Relaxed crystal structures

La4NiAu3 (Pmm2), relaxed in r2SCAN:
{"group": "Pmm2", "cell": {"a": 3.982, "b": 4.746, "c": 11.272}, "sites": [["La", "1a", 0, 0, 0], ["La", "1b", 0, 0.5, 0.2868], ["La", "1c", 0.5, 0, 0.5285], ["La", "1d", 0.5, 0.5, 0.7843], ["Ni", "1a", 0, 0, 0.7338], ["Au", "1b", 0, 0.5, 0.5702], ["Au", "1c", 0.5, 0, 0.2365], ["Au", "1d", 0.5, 0.5, 0.0625]]}

NiAuS2 (R-3m), relaxed in r2SCAN:
{"group": "R-3m", "cell": {"a": 3.41, "c": 20.977}, "sites": [["Au", "3a", 0, 0, 0], ["Ni", "3b", 0, 0, 0.5], ["S", "6c", 0, 0, 0.1096]]}

Ni3AuS4 (R-3m), relaxed in r2SCAN:
{"group": "R-3m", "cell": {"a": 3.442, "c": 37.139}, "sites": [["Au", "3a", 0, 0, 0], ["Ni", "3b", 0, 0, 0.5], ["Ni", "6c", 0, 0, 0.4255], ["S", "6c", 0, 0, 0.0617], ["S", "6c", 0, 0, 0.2027]]}

LaNi3Au2 (P6/mmm), relaxed in PBEsol:
{"group": "P6/mmm", "cell": {"a": 5.234, "c": 4.166}, "sites": [["La", "1a", 0, 0, 0], ["Au", "2c", "1/3", "2/3", 0], ["Ni", "3g", 0.5, 0, 0.5]]}

Ni3AuH (Pm-3m), relaxed in r2SCAN:
{"group": "Pm-3m", "cell": {"a": 3.705}, "sites": [["Au", "1a", 0, 0, 0], ["Ni", "3c", 0, 0.5, 0.5], ["H", "1b", 0.5, 0.5, 0.5]]}

LaCo2Ni3 (Pmma), relaxed in r2SCAN:
{"group": "Pmma", "cell": {"a": 8.651, "b": 3.959, "c": 5.039}, "sites": [["La", "2e", 0.25, 0, 0.2115], ["Co", "4i", 0.087, 0, 0.7062], ["Ni", "2b", 0, 0.5, 0], ["Ni", "2d", 0, 0.5, 0.5], ["Ni", "2f", 0.25, 0.5, 0.7409]]}

La2Co3Ni7 (P6/mmm), relaxed in r2SCAN:
{"group": "P6/mmm", "cell": {"a": 4.961, "c": 7.993}, "sites": [["La", "2e", 0, 0, 0.2641], ["Ni", "4h", "1/3", "2/3", 0.2487], ["Co", "3f", 0.5, 0, 0], ["Ni", "3g", 0.5, 0, 0.5]]}

La3Co4Ni11 (Cmmm), relaxed in r2SCAN:
{"group": "Cmmm", "cell": {"a": 4.844, "b": 26.753, "c": 3.965}, "sites": [["La", "2a", 0, 0, 0], ["La", "4i", 0, 0.3291, 0], ["Co", "8q", 0.2508, 0.0845, 0.5], ["Ni", "4f", 0.25, 0.25, 0.5], ["Ni", "2c", 0.5, 0, 0.5], ["Ni", "4j", 0, 0.1672, 0.5], ["Ni", "4i", 0, 0.108, 0], ["Ni", "4i", 0, 0.2229, 0], ["Ni", "4i", 0, 0.4383, 0]]}

Co16Ni8Au3 (P-3m1), relaxed in r2SCAN:
{"group": "P-3m1", "cell": {"a": 4.936, "c": 14.837}, "sites": [["Au", "1a", 0, 0, 0], ["Au", "2d", "1/3", "2/3", 0.9902], ["Ni", "2d", "1/3", "2/3", 0.1629], ["Ni", "6i", 0.8342, 0.1658, 0.1596], ["Co", "2c", 0, 0, 0.2947], ["Co", "6i", 0.5004, 0.4996, 0.2947], ["Co", "2d", "1/3", "2/3", 0.5678], ["Co", "6i", 0.1665, 0.8335, 0.4315]]}

La2Co3Ni7 (Pmma), relaxed in r2SCAN:
{"group": "Pmma", "cell": {"a": 4.828, "b": 3.968, "c": 17.927}, "sites": [["La", "2e", 0.25, 0, 0.8818], ["La", "2e", 0.25, 0, 0.3733], ["Co", "2d", 0, 0.5, 0.5], ["Co", "4j", -0.001, 0.5, 0.2474], ["Ni", "2b", 0, 0.5, 0], ["Ni", "2f", 0.25, 0.5, 0.1238], ["Ni", "2f", 0.25, 0.5, 0.626], ["Ni", "2e", 0.25, 0, 0.0404], ["Ni", "2e", 0.25, 0, 0.2121], ["Ni", "2e", 0.25, 0, 0.7185], ["Ni", "2e", 0.25, 0, 0.5345]]}

La3Co4Ni11 (Cmmm), relaxed in r2SCAN:
{"group": "Cmmm", "cell": {"a": 4.849, "b": 8.893, "c": 11.892}, "sites": [["La", "2d", 0, 0, 0.5], ["La", "4k", 0, 0, 0.1602], ["Co", "8m", 0.25, 0.25, 0.3317], ["Ni", "4e", 0.25, 0.25, 0], ["Ni", "2b", 0.5, 0, 0], ["Ni", "4l", 0, 0.5, 0.3337], ["Ni", "8n", 0, 0.3276, 0.1677], ["Ni", "4j", 0, 0.3189, 0.5]]}

La3Co4Ni11 (Cmmm), relaxed in r2SCAN:
{"group": "Cmmm", "cell": {"a": 15.221, "b": 8.51, "c": 3.965}, "sites": [["La", "2a", 0, 0, 0], ["La", "4g", 0.3456, 0, 0], ["Co", "4h", 0.1716, 0, 0.5], ["Co", "4f", 0.25, 0.25, 0.5], ["Ni", "2c", 0.5, 0, 0.5], ["Ni", "8q", 0.0839, 0.2437, 0.5], ["Ni", "4i", 0, 0.3245, 0], ["Ni", "8p", 0.1758, 0.1586, 0]]}
